Relaxed structures from a DFT study of Ir(CH3C(O)CHC(CH2)O)(acac) adsorbed on Si-terminated IrSi(011) (axes b < a < c)

They can include metastable forms and reference structures, such as a clean host or a free molecule. Learned potentials proposed many of the starting structures, and made any amorphous part.

A slab (C10H13Ir49O4Si48), relaxed in rev-vdW-DF2 with the first 48 atoms held:
124
Lattice="13.176 0 0 -5.5698 11.9409 0 0 0 25" pbc="T T F"
Si 6.923 2.416 6
Si -0.296 2.818 6
Si 2.237 5.401 6
Si 8.194 5.803 6
Si -2.449 8.386 6
Si 3.507 8.788 6
Si 6.04 11.371 6
Si -1.179 11.774 6
Ir 0.398 0.6 6.788
Ir 4.62 2.107 6.788
Ir 8.888 3.585 6.788
Ir -0.066 5.092 6.788
Ir 4.201 6.571 6.788
Ir 8.423 8.078 6.788
Ir -0.485 9.556 6.788
Ir 3.737 11.063 6.788
Ir 6.696 0.194 7.05
Ir 10.963 1.672 7.05
Ir 2.009 3.179 7.05
Ir 6.277 4.657 7.05
Ir -2.677 6.164 7.05
Ir 1.59 7.643 7.05
Ir 5.812 9.15 7.05
Ir -3.096 10.628 7.05
Si 2.703 0.961 7.837
Si 8.66 1.364 7.837
Si 11.193 3.947 7.837
Si 3.973 4.349 7.837
Si 6.506 6.932 7.837
Si -0.713 7.334 7.837
Si 1.82 9.917 7.837
Si 7.777 10.319 7.837
Si 12.434 0.724 8.916
Si 5.215 1.126 8.916
Si 7.747 3.709 8.916
Si 0.528 4.111 8.916
Si 3.061 6.694 8.916
Si 9.018 7.096 8.916
Si -1.625 9.68 8.916
Si 4.331 10.082 8.916
Ir 10.131 0.415 9.704
Ir 1.222 1.894 9.704
Ir 5.444 3.401 9.704
Ir 9.712 4.879 9.704
Ir 0.758 6.386 9.704
Ir 5.025 7.864 9.704
Ir -3.929 9.371 9.704
Ir 0.339 10.849 9.704
Ir 7.518 1.503 9.905
Ir -1.376 2.977 9.905
Ir 2.862 4.514 9.938
Ir -1.851 7.473 9.91
Ir 2.407 8.919 9.905
Ir 6.647 10.478 9.921
Ir -2.263 11.927 9.912
Ir 7.115 5.962 9.995
Si 3.519 2.27 10.726
Si 9.515 2.64 10.712
Si -1.186 5.261 10.738
Si 7.311 8.278 10.713
Si 2.638 11.21 10.727
Si 4.844 5.628 10.765
Si 0.109 8.627 10.757
Si -4.545 11.607 10.756
Si 1.398 5.474 11.847
Si 3.86 8.114 11.783
Si 0.075 2.119 11.877
Si 6.085 2.516 11.89
Si 8.602 5.102 11.873
Si -3.215 8.488 11.886
Si -0.792 11.096 11.891
Si 5.202 11.476 11.903
Ir 6.862 0.276 12.531
Ir 2.131 3.255 12.521
Ir 5.914 9.248 12.516
Ir 10.955 1.839 12.571
Ir -2.537 6.257 12.595
Ir 1.57 7.788 12.64
Ir -3.094 10.815 12.619
Ir 8.361 2.838 12.735
Ir 3.606 5.869 12.741
Ir 7.997 7.304 12.73
Ir 4.181 1.356 12.784
Ir -0.504 4.322 12.791
Ir 6.325 4.776 12.796
Ir -0.997 8.865 12.839
Ir 3.286 10.297 12.836
Ir 7.461 11.831 12.801
Si 1.835 1.069 13.424
Si 10.338 4.014 13.399
Si -0.305 6.593 13.441
Si 8.178 9.582 13.378
Si 0.961 10.048 13.459
Si 9.066 0.651 13.596
Si 4.274 3.642 13.551
Si 5.819 6.971 13.565
Ir 3.991 8.045 14.289
C 6.679 4.22 14.91
H 6.8 3.124 14.961
O 4.324 4.057 15.236
O 9.087 0.582 15.31
H 7.586 4.732 15.253
C 5.468 4.67 15.598
O 4.188 9.747 15.568
H 10.665 2.689 15.965
O 3.53 7.034 16.121
H 6.288 8.36 16.078
C 10.041 0.681 16.23
C 5.171 10.193 16.226
H 7.275 9.805 16.496
C 5.44 5.658 16.564
C 6.308 9.3 16.642
C 5.233 11.56 16.655
C 10.244 2.057 16.769
C 4.307 6.456 16.941
H 9.272 2.496 17.043
H 6.36 5.816 17.134
H 6.019 11.795 17.375
H 10.922 2.076 17.63
H 6.215 9.078 17.72
C 4.045 6.712 18.399
H 3.556 7.683 18.547
H 3.374 5.924 18.78
H 4.975 6.648 18.983

A slab (C10H13Ir49O4Si48), relaxed in rev-vdW-DF2 with the first 48 atoms held:
124
Lattice="13.176 0 0 -5.5698 11.9409 0 0 0 25" pbc="T T F"
Si 6.923 2.416 6
Si -0.296 2.818 6
Si 2.237 5.401 6
Si 8.194 5.803 6
Si -2.449 8.386 6
Si 3.507 8.788 6
Si 6.04 11.371 6
Si -1.179 11.774 6
Ir 0.398 0.6 6.788
Ir 4.62 2.107 6.788
Ir 8.888 3.585 6.788
Ir -0.066 5.092 6.788
Ir 4.201 6.571 6.788
Ir 8.423 8.078 6.788
Ir -0.485 9.556 6.788
Ir 3.737 11.063 6.788
Ir 6.696 0.194 7.05
Ir 10.963 1.672 7.05
Ir 2.009 3.179 7.05
Ir 6.277 4.657 7.05
Ir -2.677 6.164 7.05
Ir 1.59 7.643 7.05
Ir 5.812 9.15 7.05
Ir -3.096 10.628 7.05
Si 2.703 0.961 7.837
Si 8.66 1.364 7.837
Si 11.193 3.947 7.837
Si 3.973 4.349 7.837
Si 6.506 6.932 7.837
Si -0.713 7.334 7.837
Si 1.82 9.917 7.837
Si 7.777 10.319 7.837
Si 12.434 0.724 8.916
Si 5.215 1.126 8.916
Si 7.747 3.709 8.916
Si 0.528 4.111 8.916
Si 3.061 6.694 8.916
Si 9.018 7.096 8.916
Si -1.625 9.68 8.916
Si 4.331 10.082 8.916
Ir 10.131 0.415 9.704
Ir 1.222 1.894 9.704
Ir 5.444 3.401 9.704
Ir 9.712 4.879 9.704
Ir 0.758 6.386 9.704
Ir 5.025 7.864 9.704
Ir -3.929 9.371 9.704
Ir 0.339 10.849 9.704
Ir 7.518 1.508 9.901
Ir -1.377 2.977 9.908
Ir 2.863 4.517 9.937
Ir -1.849 7.474 9.911
Ir 2.41 8.918 9.909
Ir 6.646 10.478 9.912
Ir -2.266 11.92 9.904
Ir 7.11 5.957 9.993
Si 3.511 2.277 10.701
Si 9.512 2.64 10.721
Si -1.182 5.26 10.738
Si 7.313 8.274 10.705
Si 2.636 11.216 10.71
Si -4.552 11.609 10.749
Si 4.841 5.62 10.792
Si 0.118 8.616 10.758
Si 3.859 8.095 11.805
Si 0.075 2.124 11.88
Si 6.079 2.525 11.898
Si 8.582 5.098 11.88
Si 1.41 5.475 11.859
Si -3.228 8.47 11.886
Si -0.795 11.066 11.875
Si 5.197 11.488 11.897
Ir 6.848 0.274 12.509
Ir 2.133 3.251 12.525
Ir 5.909 9.26 12.486
Ir 10.954 1.845 12.579
Ir -2.543 6.247 12.586
Ir -3.106 10.796 12.595
Ir 4.164 1.311 12.717
Ir 8.351 2.836 12.746
Ir 7.98 7.301 12.729
Ir 1.579 7.793 12.658
Ir -0.505 4.323 12.797
Ir 6.316 4.78 12.826
Ir 3.613 5.858 12.792
Ir -1.002 8.852 12.831
Ir 3.278 10.319 12.808
Ir 7.457 11.83 12.796
Si 1.837 1.057 13.412
Si 10.331 4.014 13.403
Si -0.305 6.59 13.443
Si 8.166 9.579 13.372
Si 5.774 7.003 13.523
Si 0.954 10.047 13.452
Si 9.058 0.649 13.596
Si 4.294 3.557 13.554
Ir 4.008 8.141 14.327
H 7.025 3.32 15.05
C 6.665 4.36 14.994
O 9.062 0.624 15.312
O 4.448 3.547 15.265
H 7.423 5.062 15.363
O 4.2 9.845 15.538
C 5.353 4.503 15.619
H 1.994 4.616 15.915
H 6.64 8.813 15.852
H 10.532 2.77 16.041
O 3.139 7.168 16.01
C 4.912 5.646 16.238
C 9.979 0.736 16.263
C 3.528 6.001 16.349
H 5.625 6.47 16.321
C 5.143 10.266 16.273
C 6.221 9.33 16.73
C 5.183 11.629 16.708
C 10.12 2.11 16.827
C 2.467 5.056 16.813
H 9.127 2.508 17.087
H 7.023 9.849 17.269
H 2.867 4.238 17.422
H 1.692 5.618 17.351
H 5.781 8.561 17.385
H 5.928 11.87 17.465
H 10.778 2.14 17.703

A slab (C10H13Ir49O4Si48), relaxed in rev-vdW-DF2 with the first 48 atoms held:
124
Lattice="13.176 0 0 -5.5698 11.9409 0 0 0 25" pbc="T T F"
Si 6.923 2.416 6
Si -0.296 2.818 6
Si 2.237 5.401 6
Si 8.194 5.803 6
Si -2.449 8.386 6
Si 3.507 8.788 6
Si 6.04 11.371 6
Si -1.179 11.774 6
Ir 0.398 0.6 6.788
Ir 4.62 2.107 6.788
Ir 8.888 3.585 6.788
Ir -0.066 5.092 6.788
Ir 4.201 6.571 6.788
Ir 8.423 8.078 6.788
Ir -0.485 9.556 6.788
Ir 3.737 11.063 6.788
Ir 6.696 0.194 7.05
Ir 10.963 1.672 7.05
Ir 2.009 3.179 7.05
Ir 6.277 4.657 7.05
Ir -2.677 6.164 7.05
Ir 1.59 7.643 7.05
Ir 5.812 9.15 7.05
Ir -3.096 10.628 7.05
Si 2.703 0.961 7.837
Si 8.66 1.364 7.837
Si 11.193 3.947 7.837
Si 3.973 4.349 7.837
Si 6.506 6.932 7.837
Si -0.713 7.334 7.837
Si 1.82 9.917 7.837
Si 7.777 10.319 7.837
Si 12.434 0.724 8.916
Si 5.215 1.126 8.916
Si 7.747 3.709 8.916
Si 0.528 4.111 8.916
Si 3.061 6.694 8.916
Si 9.018 7.096 8.916
Si -1.625 9.68 8.916
Si 4.331 10.082 8.916
Ir 10.131 0.415 9.704
Ir 1.222 1.894 9.704
Ir 5.444 3.401 9.704
Ir 9.712 4.879 9.704
Ir 0.758 6.386 9.704
Ir 5.025 7.864 9.704
Ir -3.929 9.371 9.704
Ir 0.339 10.849 9.704
Ir 7.52 1.507 9.904
Ir -1.374 2.976 9.908
Ir 2.827 4.478 9.89
Ir 7.117 5.96 9.89
Ir -1.85 7.475 9.913
Ir 2.431 8.949 9.911
Ir 6.637 10.456 9.901
Ir -2.263 11.924 9.902
Si 9.504 2.65 10.729
Si -1.178 5.256 10.735
Si 4.82 5.629 10.703
Si 7.305 8.244 10.734
Si 0.131 8.622 10.73
Si 2.631 11.229 10.726
Si -4.555 11.607 10.732
Si 3.53 2.256 10.753
Si 0.132 2.124 11.908
Si 6.082 2.505 11.938
Si 8.591 5.117 11.87
Si 1.438 5.46 11.866
Si 3.936 8.081 11.91
Si -3.24 8.466 11.886
Si -0.797 11.103 11.877
Si 5.253 11.435 11.878
Ir 2.189 3.258 12.518
Ir 6.275 4.832 12.499
Ir 6.847 0.28 12.551
Ir 10.976 1.842 12.569
Ir -2.531 6.248 12.586
Ir 1.605 7.8 12.563
Ir 5.964 9.22 12.584
Ir -3.099 10.804 12.57
Ir 3.678 5.828 12.723
Ir 4.184 1.336 12.815
Ir 8.359 2.872 12.78
Ir -0.492 4.316 12.792
Ir 7.995 7.294 12.775
Ir -1.001 8.848 12.796
Ir 3.314 10.283 12.793
Ir 7.486 11.835 12.767
Si 9.096 0.635 13.396
Si 10.342 4.028 13.399
Si -0.275 6.602 13.405
Si 8.2 9.595 13.411
Si 0.982 10.005 13.36
Si 5.668 6.965 13.525
Si 1.838 1.047 13.552
Si 4.375 3.647 13.69
O 1.771 1.298 15.26
H 8.492 7.019 15.301
H 3.531 8.659 15.377
H -1.832 11.564 15.519
C 5.657 6.993 15.65
C 3.977 0.653 15.793
H 5.937 8.04 15.814
C 2.922 1.576 15.879
Ir 4.721 3.829 15.964
C 6.73 6.06 16.012
C 4.262 6.745 15.999
O 6.585 4.814 16.063
O 3.736 5.601 16.129
H 7.271 0.099 16.167
C 5.304 0.956 16.167
O 5.787 2.147 16.199
H 2.328 7.631 16.229
C 3.38 7.936 16.198
H 0.364 10.835 16.156
C 8.095 6.616 16.259
H 2.071 3.427 16.454
C 0.695 11.81 16.541
C 2.996 2.848 16.58
H 8.769 5.826 16.608
H 8.068 7.456 16.97
H 3.652 8.447 17.138
H 0.744 11.741 17.642
H 3.221 2.71 17.657

A slab (C10H13Ir49O4Si48), relaxed in rev-vdW-DF2 with the first 48 atoms held:
124
Lattice="13.176 0 0 -5.5698 11.9409 0 0 0 25" pbc="T T F"
Si 6.923 2.416 6
Si -0.296 2.818 6
Si 2.237 5.401 6
Si 8.194 5.803 6
Si -2.449 8.386 6
Si 3.507 8.788 6
Si 6.04 11.371 6
Si -1.179 11.774 6
Ir 0.398 0.6 6.788
Ir 4.62 2.107 6.788
Ir 8.888 3.585 6.788
Ir -0.066 5.092 6.788
Ir 4.201 6.571 6.788
Ir 8.423 8.078 6.788
Ir -0.485 9.556 6.788
Ir 3.737 11.063 6.788
Ir 6.696 0.194 7.05
Ir 10.963 1.672 7.05
Ir 2.009 3.179 7.05
Ir 6.277 4.657 7.05
Ir -2.677 6.164 7.05
Ir 1.59 7.643 7.05
Ir 5.812 9.15 7.05
Ir -3.096 10.628 7.05
Si 2.703 0.961 7.837
Si 8.66 1.364 7.837
Si 11.193 3.947 7.837
Si 3.973 4.349 7.837
Si 6.506 6.932 7.837
Si -0.713 7.334 7.837
Si 1.82 9.917 7.837
Si 7.777 10.319 7.837
Si 12.434 0.724 8.916
Si 5.215 1.126 8.916
Si 7.747 3.709 8.916
Si 0.528 4.111 8.916
Si 3.061 6.694 8.916
Si 9.018 7.096 8.916
Si -1.625 9.68 8.916
Si 4.331 10.082 8.916
Ir 10.131 0.415 9.704
Ir 1.222 1.894 9.704
Ir 5.444 3.401 9.704
Ir 9.712 4.879 9.704
Ir 0.758 6.386 9.704
Ir 5.025 7.864 9.704
Ir -3.929 9.371 9.704
Ir 0.339 10.849 9.704
Ir -1.371 2.972 9.908
Ir 7.118 5.966 9.912
Ir -1.834 7.483 9.941
Ir 2.453 8.961 9.901
Ir 6.62 10.439 9.912
Ir -2.263 11.914 9.856
Ir 7.523 1.495 9.953
Ir 2.834 4.496 9.957
Si 3.49 2.276 10.691
Si 9.523 2.641 10.736
Si 4.846 5.634 10.725
Si 0.188 8.619 10.659
Si -4.614 11.629 10.698
Si -1.143 5.227 10.751
Si 7.251 8.253 10.79
Si 2.597 11.229 10.804
Si -3.353 8.364 11.799
Si -0.72 11.079 11.763
Si 0.129 2.093 11.948
Si 6.125 2.449 11.918
Si 8.565 5.078 11.878
Si 1.409 5.466 11.922
Si 3.942 8.11 11.903
Si 5.266 11.388 11.922
Ir -3.079 10.722 12.344
Ir -2.535 6.19 12.51
Ir 1.543 7.822 12.488
Ir 10.991 1.795 12.572
Ir 6.275 4.794 12.582
Ir -1.125 8.853 12.577
Ir 4.154 1.274 12.697
Ir 2.163 3.239 12.669
Ir 3.659 5.825 12.731
Ir 5.98 9.208 12.724
Ir 6.774 0.224 12.758
Ir 8.375 2.83 12.788
Ir 7.98 7.272 12.788
Ir 3.273 10.255 12.835
Ir 7.537 11.72 12.811
Ir -0.48 4.351 12.852
Si 9.085 0.594 13.423
Si 10.341 4.005 13.414
Si 1.852 0.966 13.525
Si 4.426 3.566 13.508
Si 5.631 6.969 13.451
Si -0.373 6.719 13.561
Si 8.448 9.487 13.654
Si 0.997 9.819 13.785
Ir -1.171 10.987 14.276
C 2.319 2.898 14.89
O -3.649 9.145 14.99
O 1.88 1.55 15.107
O -0.732 7.369 15.227
C 3.807 3.071 15.321
H 0.376 3.722 15.366
H 1.726 4.884 15.534
C -0.399 8.572 15.634
C 1.004 8.967 15.638
C -2.744 9.972 15.616
O 4.583 0.759 15.708
C 1.426 3.835 15.679
H 1.724 8.146 15.696
C 4.651 2 15.892
H 3.921 3.977 15.938
C -1.361 9.632 15.951
H 6.41 3.195 16.136
H -4.285 11.399 16.125
H 1.229 9.798 16.321
C -3.439 10.885 16.599
C 5.801 2.495 16.737
H 1.498 3.583 16.754
H -0.996 10.233 16.795
H -2.772 11.639 17.029
H 6.428 1.654 17.053
H -3.844 10.249 17.406
H 5.438 3.05 17.615

A slab (C10H13Ir49O4Si48), relaxed in rev-vdW-DF2 with the first 48 atoms held:
124
Lattice="13.176 0 0 -5.5698 11.9409 0 0 0 25" pbc="T T F"
Si 6.923 2.416 6
Si -0.296 2.818 6
Si 2.237 5.401 6
Si 8.194 5.803 6
Si -2.449 8.386 6
Si 3.507 8.788 6
Si 6.04 11.371 6
Si -1.179 11.774 6
Ir 0.398 0.6 6.788
Ir 4.62 2.107 6.788
Ir 8.888 3.585 6.788
Ir -0.066 5.092 6.788
Ir 4.201 6.571 6.788
Ir 8.423 8.078 6.788
Ir -0.485 9.556 6.788
Ir 3.737 11.063 6.788
Ir 6.696 0.194 7.05
Ir 10.963 1.672 7.05
Ir 2.009 3.179 7.05
Ir 6.277 4.657 7.05
Ir -2.677 6.164 7.05
Ir 1.59 7.643 7.05
Ir 5.812 9.15 7.05
Ir -3.096 10.628 7.05
Si 2.703 0.961 7.837
Si 8.66 1.364 7.837
Si 11.193 3.947 7.837
Si 3.973 4.349 7.837
Si 6.506 6.932 7.837
Si -0.713 7.334 7.837
Si 1.82 9.917 7.837
Si 7.777 10.319 7.837
Si 12.434 0.724 8.916
Si 5.215 1.126 8.916
Si 7.747 3.709 8.916
Si 0.528 4.111 8.916
Si 3.061 6.694 8.916
Si 9.018 7.096 8.916
Si -1.625 9.68 8.916
Si 4.331 10.082 8.916
Ir 10.131 0.415 9.704
Ir 1.222 1.894 9.704
Ir 5.444 3.401 9.704
Ir 9.712 4.879 9.704
Ir 0.758 6.386 9.704
Ir 5.025 7.864 9.704
Ir -3.929 9.371 9.704
Ir 0.339 10.849 9.704
Ir 3.318 -0.001 9.928
Ir -1.36 2.961 9.859
Ir 2.828 4.48 9.948
Ir 7.123 5.959 9.898
Ir -1.85 7.481 9.899
Ir 2.422 8.948 9.905
Ir 6.666 10.48 9.946
Ir 7.53 1.53 9.97
Si 9.521 2.665 10.675
Si -1.186 5.263 10.681
Si 4.841 5.627 10.69
Si 7.324 8.234 10.724
Si 3.459 2.285 10.803
Si 0.126 8.616 10.753
Si 2.604 11.222 10.754
Si -4.506 11.594 10.763
Si 0.11 2.072 11.771
Si 6.052 2.437 11.913
Si 8.589 5.048 11.927
Si 1.37 5.479 11.884
Si 3.875 8.076 11.882
Si -3.254 8.438 11.888
Si -0.816 11.05 11.91
Si 5.164 11.368 11.859
Ir 10.955 1.786 12.387
Ir 6.257 4.776 12.513
Ir -2.529 6.188 12.512
Ir 6.795 0.215 12.59
Ir 1.579 7.791 12.552
Ir 5.934 9.17 12.568
Ir -3.123 10.787 12.647
Ir 2.049 3.268 12.707
Ir -0.542 4.28 12.712
Ir 3.635 5.785 12.687
Ir 7.363 11.78 12.729
Ir 4.136 1.33 12.823
Ir 8.313 2.733 12.755
Ir 7.99 7.266 12.767
Ir -1.042 8.767 12.804
Ir 3.279 10.259 12.802
Si 5.626 6.94 13.373
Si 8.17 9.558 13.41
Si 0.928 9.947 13.447
Si 9.111 0.59 13.52
Si 10.367 3.962 13.478
Si 4.388 3.62 13.589
Si -0.298 6.535 13.623
Si 1.954 0.916 13.725
Ir 0.053 2.062 14.248
C 8.9 2.772 14.962
H 2.637 5.679 15.018
O 9.965 3.695 15.091
C 9.306 1.326 15.344
O 4.288 3.722 15.332
H 7.384 4.241 15.418
C 2.179 4.78 15.46
C 0.049 6.109 15.536
O 11.751 1.328 15.626
H 6.838 2.553 15.615
O 0.038 3.736 15.621
C 0.751 4.805 15.596
C 7.688 3.238 15.742
C 3.036 3.762 15.827
H 8.5 0.868 15.937
C 10.607 0.881 15.877
H -0.958 6.029 15.973
H 0.62 6.936 15.978
H 2.771 1.703 16.278
H 4.388 10.809 16.256
C 2.732 2.68 16.796
H 7.96 3.275 16.815
C 4.967 11.6 16.764
H 5.977 11.232 16.978
H 1.751 2.796 17.267
H 3.529 2.661 17.557
H 4.447 11.837 17.704
